Relaxed surfaces of TlS2 (I4/mcm)

Miller indices refer to the conventional cell with roughly a = 6.1 Å, c = 7.6 Å. A slab's termination, or an adsorbate's site, needn't be the most stable one. Unless it was free, the lattice is the bulk crystal's, which may come from another functional.

A (110) slab (32 S and 16 Tl atoms), relaxed in r2SCAN+rVV10 with the first 18 atoms held:
48
Lattice="5.7344 0 0 1.7865 11.3288 0 0 0 30.6554" pbc="T T F"
S 4.212 3.6 12.557
S 5.729 4.897 12.557
S 5.105 9.264 12.557
S 6.623 10.561 12.557
S 1.657 1.416 13.555
S 2.55 7.081 13.555
Tl 4.524 1.416 14.737
Tl 2.104 4.248 14.737
Tl 5.417 7.081 14.737
Tl 2.997 9.913 14.737
S 4.971 4.248 15.918
S 5.864 9.913 15.918
S 0.898 0.768 16.917
S 2.416 2.065 16.917
S 1.791 6.432 16.917
S 3.309 7.729 16.917
S 4.971 4.248 17.915
S 5.864 9.913 17.915
S 6.346 5.211 7.273
S 7.215 10.924 7.268
S 2.317 1.872 7.498
S 3.204 7.53 7.529
S 1.002 0.799 8.438
S 1.876 6.453 8.447
S 6.182 10.092 8.745
S 5.297 4.404 8.753
Tl 4.324 1.355 10.403
Tl 5.201 7.011 10.408
Tl 2.04 4.063 10.461
Tl 2.928 9.727 10.467
S 1.53 1.315 11.56
S 2.414 6.979 11.562
Tl 4.518 1.412 19.137
Tl 2.1 4.239 19.134
Tl 5.412 7.077 19.137
Tl 2.993 9.902 19.133
S 1.646 1.401 20.253
S 2.539 7.066 20.254
S 4.181 3.572 21.43
S 5.74 4.902 21.421
S 5.075 9.236 21.43
S 6.634 10.566 21.421
S 1.65 1.406 22.278
S 2.543 7.071 22.279
Tl 4.516 1.401 23.372
Tl 2.091 4.239 23.375
Tl 5.409 7.065 23.372
Tl 2.985 9.903 23.375

A (112) slab (20 S and 10 Tl atoms), relaxed in r2SCAN+rVV10:
30
Lattice="5.7344 0 0 0 8.7184 0 0 0 27.0258" pbc="T T F"
S 4.124 6.539 7.263
Tl 2.283 0.061 7.877
S 5.058 1.187 7.942
S 5.058 3.172 7.942
Tl 2.283 4.298 7.877
S 5.614 6.539 8.587
S 1.917 2.18 10.046
Tl 5.392 4.382 10.65
S 2.48 5.532 10.655
S 2.48 7.546 10.655
Tl 5.392 8.695 10.65
S 3.424 2.18 11.351
S 5.1 6.539 12.867
S 0.13 1.183 13.513
S 0.13 3.176 13.513
Tl 2.997 4.367 13.513
Tl 2.997 8.711 13.513
S 0.893 6.539 14.159
S 2.57 2.18 15.675
Tl 0.601 4.382 16.376
S 3.514 5.532 16.37
S 3.514 7.546 16.37
Tl 0.601 8.695 16.376
S 4.076 2.18 16.98
S 0.38 6.539 18.439
Tl 3.711 0.061 19.148
S 0.935 1.187 19.083
S 0.935 3.172 19.083
Tl 3.711 4.298 19.148
S 1.869 6.539 19.763

A (102) slab (28 S and 14 Tl atoms), relaxed in r2SCAN+rVV10:
42
Lattice="6.1649 0 0 0 14.4064 0 0 0 24.6959" pbc="T T F"
S 5.38 5.151 7.334
S 0.785 12.354 7.334
Tl 6.099 0.831 7.588
Tl 0.066 8.034 7.588
S 0.66 3.979 8.028
S 5.505 11.183 8.028
S 3.756 2.426 8.813
S 2.408 9.63 8.813
Tl 3.077 5.318 9.184
Tl 3.088 12.521 9.184
S 2.312 1.25 9.552
S 3.853 8.453 9.552
S 0.686 7.048 10.411
S 5.479 14.251 10.411
Tl 6.122 2.875 10.713
Tl 0.043 10.078 10.713
S 5.469 5.821 11.179
S 0.696 13.024 11.179
S 2.367 4.446 11.977
S 3.797 11.65 11.977
Tl 3.052 0.252 12.348
Tl 3.113 7.456 12.348
S 3.797 3.262 12.719
S 2.367 10.465 12.719
S 0.696 1.887 13.517
S 5.469 9.09 13.517
Tl 0.043 4.833 13.983
Tl 6.122 12.037 13.983
S 5.479 0.66 14.285
S 0.686 7.863 14.285
S 3.853 6.458 15.144
S 2.312 13.661 15.144
Tl 3.088 2.39 15.512
Tl 3.077 9.593 15.512
S 2.408 5.282 15.882
S 3.756 12.485 15.882
S 5.505 3.729 16.668
S 0.66 10.932 16.668
Tl 0.066 6.877 17.108
Tl 6.099 14.08 17.108
S 0.785 2.557 17.362
S 5.38 9.76 17.362

A (312) slab (28 S and 14 Tl atoms), relaxed in r2SCAN+rVV10:
42
Lattice="5.7344 0 0 -1.7865 14.2952 0 0 0 26.3459" pbc="T T F"
S 1.53 1.828 7.233
S -0.07 11.024 7.663
Tl 1.323 6.734 7.907
S 1.381 9.882 8.426
Tl 0.397 13.722 8.478
S 1.659 3.169 8.682
S 4.132 7.189 8.819
S 4.303 1.003 9.285
Tl 4.6 4.154 9.601
Tl 3.631 11.291 9.814
S 3.915 14.208 10.208
S 4.045 8.387 10.429
S 0.983 5.96 10.826
S 0.81 12.186 10.881
Tl 1.166 9.041 11.369
Tl 2.098 1.993 11.455
S 2.506 4.942 11.679
S 4.95 2.66 12.381
S 0.796 13.491 12.39
S 3.305 10.904 12.752
Tl 4.52 6.804 13.005
Tl 3.635 14.051 13.341
S -0.884 9.951 13.594
S 4.991 3.899 13.964
S 1.625 7.364 13.956
S 1.701 1.617 14.666
Tl 2.109 4.566 14.891
Tl 1.254 11.814 14.977
S 3.224 0.599 15.52
S 1.61 8.669 15.464
S 4.11 12.468 15.917
S 4.24 6.646 16.138
Tl 4.524 9.564 16.532
Tl 5.342 2.405 16.745
S -0.096 5.556 17.061
S 4.023 13.666 17.527
S 2.548 3.391 17.664
Tl 2.023 7.133 17.868
S 1.04 10.973 17.92
Tl 1.098 14.121 18.439
S 2.491 9.831 18.683
S 2.677 4.732 19.113

A (100) slab (20 S and 10 Tl atoms), relaxed in r2SCAN+rVV10:
30
Lattice="6.1649 0 0 0 7.4513 0 0 0 28.1413" pbc="T T F"
S 0.771 0 7.199
S 5.394 3.726 7.199
Tl 3.082 1.863 8.052
Tl 3.082 5.588 8.052
S 5.506 0 8.57
S 0.659 3.726 8.57
S 2.463 0 10.331
S 3.702 3.726 10.331
Tl 0 1.863 10.972
Tl 0 5.588 10.972
S 3.849 0 11.778
S 2.316 3.726 11.778
S 0.707 0 13.362
S 5.458 3.726 13.362
Tl 3.082 1.863 14.071
Tl 3.082 5.588 14.071
S 5.458 0 14.779
S 0.707 3.726 14.779
S 2.316 0 16.363
S 3.849 3.726 16.363
Tl 0 1.863 17.17
Tl 0 5.588 17.17
S 3.702 0 17.81
S 2.463 3.726 17.81
S 0.659 0 19.571
S 5.506 3.726 19.571
Tl 3.082 1.863 20.089
Tl 3.082 5.588 20.089
S 5.394 0 20.942
S 0.771 3.726 20.942

A (310) slab (48 S and 24 Tl atoms), relaxed in r2SCAN+rVV10 with the first 32 atoms held:
72
Lattice="10.4352 0 0 -5.1146 13.9205 0 0 0 26.015" pbc="T T F"
S 0.837 3.669 11.017
S 3.497 10.629 11.017
Tl 2.486 1.044 11.099
Tl 3.816 4.524 11.099
Tl 5.146 8.004 11.099
Tl -3.959 11.484 11.099
S 5.466 1.899 11.181
S -2.309 8.86 11.181
S 8.047 4.901 11.627
S 0.272 11.862 11.627
S 6.379 5.539 12.52
S -1.396 12.499 12.52
S 6.3 1.581 12.966
Tl 9.279 2.436 13.048
Tl 0.174 5.916 13.048
S -1.475 8.541 12.966
Tl 1.504 9.396 13.048
Tl 2.835 12.876 13.048
S 3.154 6.772 13.13
S -4.621 13.732 13.13
S 3.075 2.813 13.577
S 5.735 9.774 13.577
S 1.407 3.451 14.47
S 4.067 10.411 14.47
S 3.988 6.453 14.916
S -3.787 13.413 14.916
Tl 4.307 0.348 14.998
Tl 5.637 3.828 14.998
Tl 6.967 7.308 14.998
Tl -2.138 10.788 14.998
S 8.617 4.684 15.08
S 0.842 11.644 15.08
Tl 0.849 1.661 7.317
Tl 2.186 5.157 7.315
S 5.035 6.055 7.33
Tl 3.509 8.621 7.316
Tl 4.846 12.117 7.316
S -2.74 13.015 7.33
S 4.962 2.091 7.624
S -2.813 9.05 7.624
S 3.318 2.72 8.599
S 5.978 9.68 8.599
Tl 7.356 3.167 9.19
S 0.036 3.975 9.205
S 5.768 5.774 9.166
Tl -1.747 6.654 9.192
Tl -0.419 10.127 9.189
S 2.696 10.935 9.205
S -2.007 12.733 9.166
Tl 0.913 13.615 9.192
S 10.297 0.053 9.621
S 2.522 7.013 9.621
S 8.583 0.709 10.479
S 0.808 7.669 10.478
S 8.774 0.627 15.927
S 1 7.589 15.929
S 6.926 1.34 16.117
S -0.849 8.3 16.117
S -1.152 4.428 16.923
S 1.506 11.387 16.923
Tl 0.901 1.796 16.954
Tl 2.139 5.013 16.955
Tl 3.567 8.754 16.955
Tl 4.802 11.972 16.957
S 6.495 5.494 17.23
S -1.276 12.453 17.23
S 4.331 2.327 17.303
S 6.993 9.292 17.302
S 6.06 1.662 18.04
S -1.712 8.63 18.04
S 4.895 6.106 18.179
S -2.875 13.067 18.178

A (111) slab (48 S and 24 Tl atoms), relaxed in r2SCAN+rVV10 with the first 32 atoms held:
72
Lattice="9.671 0 0 1.8113 15.565 0 0 0 25.6879" pbc="T T F"
S 0.456 2.672 10.883
S 6.197 10.454 10.883
S 6.191 0.684 11.042
Tl 7.176 3.624 10.963
Tl 5.211 7.515 10.963
S 2.261 8.467 11.042
Tl 3.247 11.406 10.963
Tl 10.953 15.298 10.963
S 4.226 3.458 11.903
S 3.326 5.24 11.903
S 9.967 11.24 11.903
S 9.067 13.022 11.903
S 5.291 0.23 12.765
Tl 2.341 1.182 12.844
Tl 10.047 5.073 12.844
S 1.361 8.013 12.765
Tl 8.082 8.965 12.844
Tl 6.117 12.856 12.844
S 7.097 6.025 12.923
S 3.167 13.808 12.923
S 9.062 1.016 13.785
S 8.162 2.798 13.785
S 5.132 8.798 13.785
S 4.232 10.58 13.785
S 6.197 5.571 14.646
S 2.267 13.353 14.646
Tl 5.211 2.632 14.725
Tl 3.247 6.523 14.725
Tl 1.282 10.414 14.725
Tl 8.988 14.305 14.725
S 2.261 3.584 14.804
S 8.002 11.366 14.804
Tl 8.963 4.626 7.362
S 3.218 11.859 7.385
Tl 1.334 0.482 7.454
S 6.235 5.661 7.498
S 4.608 8.687 7.737
S 7.383 2.332 8.212
S 8.249 0.512 8.255
S 3.262 9.959 8.337
S 1.789 12.71 8.487
Tl 4.34 2.122 9.062
S 1.317 3.084 9.107
Tl 2.357 6.072 9.059
S 7.018 10.877 9.122
Tl 7.954 13.762 9.118
S 5.357 5.1 9.181
Tl 9.772 9.913 9.204
S 9.129 5.893 10.115
S 8.171 7.656 10.085
S 5.189 13.642 10.067
S 4.272 15.43 10.102
S 3.269 0.396 15.621
S 9.958 6.382 15.603
S 9 8.145 15.573
S 5.997 14.173 15.585
Tl 8.357 4.125 16.484
S 3.101 8.938 16.506
Tl 0.504 0.276 16.569
S 1.44 3.161 16.566
Tl 6.101 7.965 16.629
S 7.141 10.954 16.581
Tl 4.118 11.915 16.626
S 6.669 1.328 17.201
S 5.196 4.079 17.35
S 9.88 13.526 17.433
S 10.746 11.706 17.476
S 3.85 5.351 17.951
S 2.223 8.377 18.19
Tl 7.124 13.556 18.234
S 5.24 2.179 18.303
Tl 9.166 9.412 18.326

A (411) slab (32 S and 16 Tl atoms), relaxed in r2SCAN+rVV10 with the first 19 atoms held:
48
Lattice="9.671 0 0 3.0242 9.9874 0 0 0 26.7375" pbc="T T F"
S 4.38 2.399 11.201
Tl 0.53 0.535 11.338
S 10.28 3.624 11.598
S 10.275 9.692 11.81
Tl 7.33 2.794 12.071
S 3.48 0.929 12.208
S 8.31 6.917 12.667
Tl 4.459 5.053 12.804
S 4.539 8.142 13.064
S 1.509 4.222 13.276
Tl 11.26 7.312 13.537
S 7.41 5.447 13.674
S 9.215 1.448 14.133
Tl 8.389 9.571 14.27
S 5.445 2.672 14.53
S 5.439 8.741 14.742
Tl 2.495 1.842 15.003
S 11.34 9.965 15.14
S 3.474 5.966 15.599
S 1.556 0.337 7.231
Tl 11.54 9.38 7.749
S 9.409 3.497 8.213
Tl 5.456 1.549 8.441
S 5.184 4.534 8.609
S 2.436 0.801 8.942
S 8.476 2.052 9.235
Tl 2.466 3.679 9.391
S 3.423 7.865 9.683
Tl 9.193 5.944 9.983
S 9.436 9.129 10.078
S 6.138 5.113 10.259
Tl 6.38 8.215 10.588
S 2.447 6.403 10.658
Tl 9.27 4.087 15.876
S 9.516 7.294 16.185
S 6.248 3.197 16.268
Tl 6.494 6.347 16.521
S 2.557 4.582 16.706
Tl 3.608 8.666 17.002
S 4.288 0.341 17.173
S 0.544 1.528 17.56
Tl 7.227 0.853 17.734
S 10.468 7.929 17.813
S 6.381 8.882 18.193
Tl 4.112 2.963 18.426
S 7.88 4.601 18.756
S 1.474 2.091 19.214
S 6.857 3.117 19.54

A (301) slab (24 S and 12 Tl atoms), relaxed in r2SCAN+rVV10 with the first 15 atoms held:
36
Lattice="6.1649 0 0 3.0824 11.5943 0 0 0 26.6562" pbc="T T F"
S 3.788 2.14 11.162
Tl 6.165 0.157 11.347
S 6.871 9.768 11.532
S 2.377 5.732 12.152
Tl 6.165 3.748 12.338
S 2.377 1.765 12.523
S 3.788 9.323 13.143
Tl 6.165 7.34 13.328
S 3.788 5.357 13.513
S 5.459 1.321 14.133
Tl 6.165 10.932 14.319
S 8.542 8.948 14.504
S 6.871 4.912 15.124
Tl 3.082 2.929 15.309
S 0.706 0.945 15.494
S 3.878 10.885 7.145
Tl 6.18 8.939 7.501
S 5.415 2.907 8.129
Tl 3.082 0.935 8.509
S 8.598 10.536 8.477
S 6.864 6.551 9.088
S 6.814 2.554 9.487
Tl 3.128 4.521 9.458
S 5.504 10.168 10.117
Tl 3.059 8.171 10.385
S 5.458 6.223 10.473
S 5.505 8.477 16.161
Tl 3.051 6.522 16.29
S 5.473 4.542 16.497
S 3.7 0.43 17.086
Tl 3.067 10.145 17.159
S 6.906 8.137 17.516
Tl 6.258 2.272 18.061
S 2.516 3.924 18.083
S 2.292 0.09 18.433
S 3.883 3.366 19.378

A (201) slab (32 S and 16 Tl atoms), relaxed in r2SCAN+rVV10:
48
Lattice="6.1649 0 0 0 16.1275 0 0 0 25.7933" pbc="T T F"
S 2.142 7.086 7.199
Tl 6.043 5.086 7.321
S 0.839 15.579 7.349
S 3.581 6.518 8.46
S 3.929 10.436 8.582
S 5.64 14.871 8.579
S 5.287 2.573 8.728
Tl 3.13 0.277 8.845
Tl 0.019 8.513 8.859
S 2.472 10.006 9.856
S 0.613 2.145 9.981
Tl 0.003 12.047 10.021
Tl 2.995 3.989 10.077
S 0.513 6.006 10.115
S 2.484 13.995 10.174
Tl 3.142 7.494 11.387
Tl 0.083 15.535 11.416
S 3.665 1.334 11.495
S 5.273 5.486 11.459
S 3.926 13.571 11.499
S 5.616 9.441 11.62
S 2.309 0.759 12.853
Tl 6.096 2.808 12.915
S 2.24 4.826 12.85
S 0.842 8.853 12.943
Tl 3.151 10.87 12.879
S 0.773 12.919 12.94
S 3.631 4.238 14.173
S 5.322 0.108 14.295
S 3.975 8.193 14.335
S 5.583 12.344 14.299
Tl 6.105 6.185 14.407
Tl 2.999 14.272 14.377
S 0.598 15.811 15.62
S 2.569 7.673 15.678
Tl 0.087 9.69 15.716
Tl 3.079 1.632 15.772
S 2.469 11.534 15.812
S 0.611 3.672 15.937
Tl 3.063 5.166 16.934
Tl 6.117 13.402 16.948
S 3.96 11.106 17.065
S 5.318 3.243 17.211
S 3.607 14.935 17.215
S 5.666 7.161 17.333
S 2.243 14.228 18.445
Tl 3.204 8.592 18.473
S 0.94 6.592 18.594

A (110) slab (16 S and 8 Tl atoms), relaxed in r2SCAN+rVV10:
24
Lattice="5.7344 0 0 -0.8932 5.6644 0 0 0 31.8368" pbc="T T F"
S 1.524 3.598 7.598
S 0.014 4.889 7.598
Tl 1.218 1.411 9.503
Tl 3.637 4.242 9.503
S 4.084 1.41 10.324
S 1.532 3.592 11.564
S 0.01 4.893 11.561
S 4.083 1.411 12.346
Tl 1.214 1.411 13.754
Tl 3.636 4.245 13.754
S 0.766 4.247 14.922
S 4.836 0.768 15.919
S 3.319 2.065 15.918
S 0.762 4.25 16.915
Tl 1.207 1.421 18.083
Tl 3.626 4.251 18.083
S 4.072 1.421 19.491
S 1.518 3.604 20.276
S -0.005 4.905 20.273
S 4.071 1.422 21.513
Tl 1.203 1.421 22.334
Tl 3.625 4.255 22.334
S 1.513 3.608 24.239
S 0.003 4.898 24.238

A (201) slab (32 S and 16 Tl atoms), relaxed in r2SCAN+rVV10 with the first 24 atoms held:
48
Lattice="6.1649 0 0 0 16.1275 0 0 0 27.1576" pbc="T T F"
S 0.706 1.995 11.413
S 2.377 10.058 11.413
Tl 3.082 3.986 11.472
S 0.706 5.977 11.532
Tl 0 12.05 11.472
S 2.377 14.041 11.532
S 5.459 5.437 12.837
S 3.788 13.501 12.837
Tl 3.082 7.429 12.897
Tl 0 15.492 12.897
S 3.788 1.356 12.957
S 5.459 9.42 12.957
S 2.377 0.816 14.261
Tl 0 2.808 14.321
S 0.706 8.88 14.261
Tl 3.082 10.871 14.321
S 2.377 4.799 14.381
S 0.706 12.862 14.381
S 3.788 4.259 15.685
Tl 0 6.25 15.745
S 5.459 12.323 15.685
Tl 3.082 14.314 15.745
S 5.459 0.178 15.805
S 3.788 8.241 15.805
S 3.875 3.62 7.209
Tl 0.037 1.643 7.315
S 2.443 3.115 8.505
S 2.363 7.085 8.613
S 0.702 15.169 8.568
Tl 0.013 5.092 8.741
Tl 3.07 13.141 8.785
S 3.757 6.568 9.926
S 5.426 14.691 9.894
Tl 3.063 0.536 10.101
S 5.499 2.549 10.057
Tl 0.061 8.542 10.115
S 3.769 10.571 10.067
Tl 3.063 1.68 17.056
S 2.373 7.745 17.106
Tl 0.016 9.855 17.051
S 0.701 15.801 17.105
S 0.634 3.598 17.211
S 2.461 11.521 17.211
Tl 3.134 5.268 18.405
S 3.838 10.865 18.445
S 5.387 3.113 18.509
S 5.558 7.028 18.524
S 0.746 6.376 19.782

A (101) slab (24 S and 12 Tl atoms), relaxed in r2SCAN+rVV10:
36
Lattice="6.1649 0 0 0 9.671 0 0 0 28.6498" pbc="T T F"
Tl 0.008 4.142 7.447
S 2.341 6.016 7.801
S 5.419 1.396 7.964
S 3.684 5.077 8.933
S 0.719 0.525 8.986
Tl 3.066 2.164 9.63
Tl 0.055 7.103 9.599
S 3.782 9.001 10.207
S 0.685 4.157 10.339
S 2.37 8.148 11.333
S 5.403 3.288 11.423
Tl 6.133 0.369 11.889
Tl 3.105 5.201 11.952
S 2.422 2.186 12.561
S 5.529 7.097 12.596
S 3.813 1.289 13.679
S 0.76 6.202 13.708
Tl 3.11 8.082 14.3
Tl 0.028 3.247 14.35
S 3.842 5.127 14.942
S 0.731 0.369 14.971
S 2.446 4.231 16.054
S 5.504 9.143 16.089
Tl 0.023 6.128 16.698
Tl 3.051 1.288 16.76
S 2.32 8.041 17.226
S 5.453 3.181 17.317
S 3.767 7.172 18.311
S 0.7 2.328 18.443
Tl 6.148 9.165 19.02
Tl 3.137 4.226 19.051
S 3.801 1.133 19.663
S 0.602 6.251 19.717
S 2.337 0.262 20.686
S 5.423 5.313 20.849
Tl 3.091 7.186 21.203

A (314) slab (32 S and 16 Tl atoms), relaxed in r2SCAN+rVV10:
48
Lattice="5.7344 0 0 0.8932 18.3338 0 0 0 25.1745" pbc="T T F"
Tl 4.926 0.223 7.505
S 4.12 7.615 7.47
S 2.881 17.651 7.719
S 2.81 15.713 8.235
Tl 5.648 14.781 8.443
S 1.162 12.152 8.46
Tl 2.395 5.535 8.576
S 5.667 7.807 8.664
S 5.121 4.32 8.826
S 5.089 2.433 9.517
S 2.751 12.561 9.604
Tl 5.429 10.296 9.958
Tl 2.341 1.313 10.093
S 5.469 17.321 10.181
S 2.569 9.398 10.279
S 2.521 7.497 10.916
Tl 2.696 15.052 11.044
S 1.874 4.238 11.242
Tl 5.42 6.288 11.171
S 5.443 14.265 11.393
S 1.367 17.528 11.352
S 5.485 12.345 12.025
S 3.377 4.604 12.509
Tl 2.714 11.32 12.54
Tl 5.7 2.222 12.634
S 5.037 8.939 12.666
S 2.929 1.197 13.149
S 2.206 14.348 13.822
S 3.864 17.611 13.781
S 0.806 9.304 13.933
Tl 2.994 7.254 14.004
Tl 0.877 16.824 14.13
S 5.893 6.045 14.259
S 5.845 4.144 14.895
S 3.839 14.555 14.993
Tl 6.073 12.229 15.081
Tl 2.985 3.247 15.216
S 5.663 0.981 15.57
S 3.325 11.109 15.658
S 3.293 9.222 16.348
S 2.747 5.736 16.511
Tl 6.019 8.008 16.599
S 1.518 1.39 16.714
Tl 3.66 17.095 16.731
S 6.498 16.163 16.94
S 6.427 14.225 17.456
S 4.294 5.927 17.705
Tl 3.489 13.319 17.67

A (314) slab (48 S and 24 Tl atoms), relaxed in r2SCAN+rVV10:
72
Lattice="5.7344 0 0 0.8932 18.3338 0 0 0 30.5618" pbc="T T F"
Tl 4.867 0.264 7.424
S 4.16 7.511 7.504
S 2.815 17.611 7.647
S 2.775 15.682 8.197
Tl 5.631 14.721 8.441
S 1.221 12.124 8.502
Tl 2.423 5.419 8.59
S 5.719 7.733 8.678
S 5.156 4.26 8.85
S 5.085 2.384 9.563
S 2.799 12.574 9.641
Tl 2.285 1.297 10.007
Tl 5.515 10.243 9.996
S 5.391 17.283 10.045
S 2.646 9.391 10.26
S 2.576 7.497 10.909
Tl 2.759 15.148 11.051
Tl 5.451 6.253 11.165
S 1.259 17.565 11.232
S 1.942 4.195 11.291
S 5.497 14.263 11.416
S 5.534 12.357 12.071
S 3.479 4.562 12.518
Tl 2.772 11.323 12.479
S 5.141 8.99 12.622
Tl 5.632 2.162 12.676
S 2.787 1.088 12.999
S 3.689 17.504 13.583
S 2.36 14.161 13.821
Tl 3.018 7.21 13.921
S 0.914 9.428 13.857
Tl 6.435 16.56 13.984
S 5.939 6.094 14.316
S 0.255 4.2 14.951
S 3.947 14.508 14.992
Tl 6.133 12.188 15.208
Tl 3.175 3.104 15.354
S 5.361 0.784 15.569
S 3.317 11.092 15.611
S 3.369 9.198 16.246
Tl 0.554 8.083 16.641
Tl 3.765 17.066 16.578
S 1.213 1.131 16.741
S 2.659 5.864 16.705
S 6.511 16.122 16.979
S 0.786 14.204 17.563
S 4.166 6.302 17.94
Tl 3.675 13.13 17.886
S 5.829 10.73 18.044
Tl 0.801 3.969 18.083
S 3.774 2.935 18.491
S 3.81 1.03 19.145
S 1.631 11.098 19.27
S 3.207 16.061 19.329
Tl 3.857 9.039 19.397
Tl 0.814 0.144 19.511
S 0.997 7.795 19.652
S 0.927 5.901 20.301
S 4.81 16.343 20.517
Tl 3.792 5.049 20.565
Tl 1.288 13.995 20.555
S 0.774 2.718 20.921
S 4.222 12.909 20.999
S 4.151 11.033 21.712
S 3.588 7.56 21.884
Tl 1.15 9.873 21.972
Tl 3.676 0.572 22.121
S 2.352 3.168 22.06
S 1.691 17.944 22.365
S 1.651 16.015 22.915
S 5.148 7.781 23.058
Tl 4.44 15.028 23.138

A (103) slab (40 S and 20 Tl atoms), relaxed in r2SCAN+rVV10:
60
Lattice="6.1649 0 0 0 19.9392 0 0 0 25.9191" pbc="T T F"
Tl 0.045 0.746 7.172
S 5.336 4.826 7.64
S 2.26 14.813 7.667
S 3.743 13.585 8.117
S 0.609 3.566 8.205
Tl 0.058 7.679 8.319
Tl 3.159 17.583 8.353
S 3.772 1.922 8.67
S 0.656 11.899 8.755
S 2.306 0.661 9.24
S 5.417 10.638 9.362
Tl 3.104 4.704 9.499
Tl 6.128 14.645 9.498
S 5.499 19.076 9.661
S 2.409 9.101 9.803
S 0.686 17.658 10.144
S 3.82 7.791 10.337
Tl 3.047 12.029 10.517
Tl 6.088 2.052 10.663
S 3.826 16.212 10.933
S 0.731 6.328 10.994
S 2.375 14.939 11.463
S 5.503 5.011 11.554
Tl 0.049 9.183 11.787
Tl 3.084 19.12 11.795
S 2.427 3.482 12.138
S 5.502 13.354 12.113
S 0.762 12.053 12.638
S 3.823 2.173 12.707
Tl 3.169 6.34 12.96
Tl 0.093 16.309 12.96
S 3.823 10.506 13.212
S 0.762 0.626 13.281
S 2.427 9.198 13.781
S 5.502 19.265 13.806
Tl 0.049 3.497 14.133
Tl 3.084 13.499 14.124
S 5.503 7.668 14.365
S 2.375 17.68 14.457
S 0.731 6.351 14.925
S 3.826 16.406 14.986
Tl 6.088 10.627 15.256
Tl 3.047 0.651 15.402
S 3.82 4.888 15.582
S 0.686 14.961 15.775
S 2.409 3.579 16.116
S 5.499 13.543 16.258
Tl 3.104 7.975 16.42
Tl 6.128 17.974 16.421
S 5.417 2.041 16.557
S 2.306 12.018 16.679
S 0.656 0.78 17.164
S 3.772 10.758 17.249
Tl 0.058 5 17.601
Tl 3.159 15.036 17.566
S 0.609 9.114 17.715
S 3.743 19.034 17.803
S 5.336 7.854 18.279
S 2.26 17.806 18.252
Tl 0.045 11.934 18.747
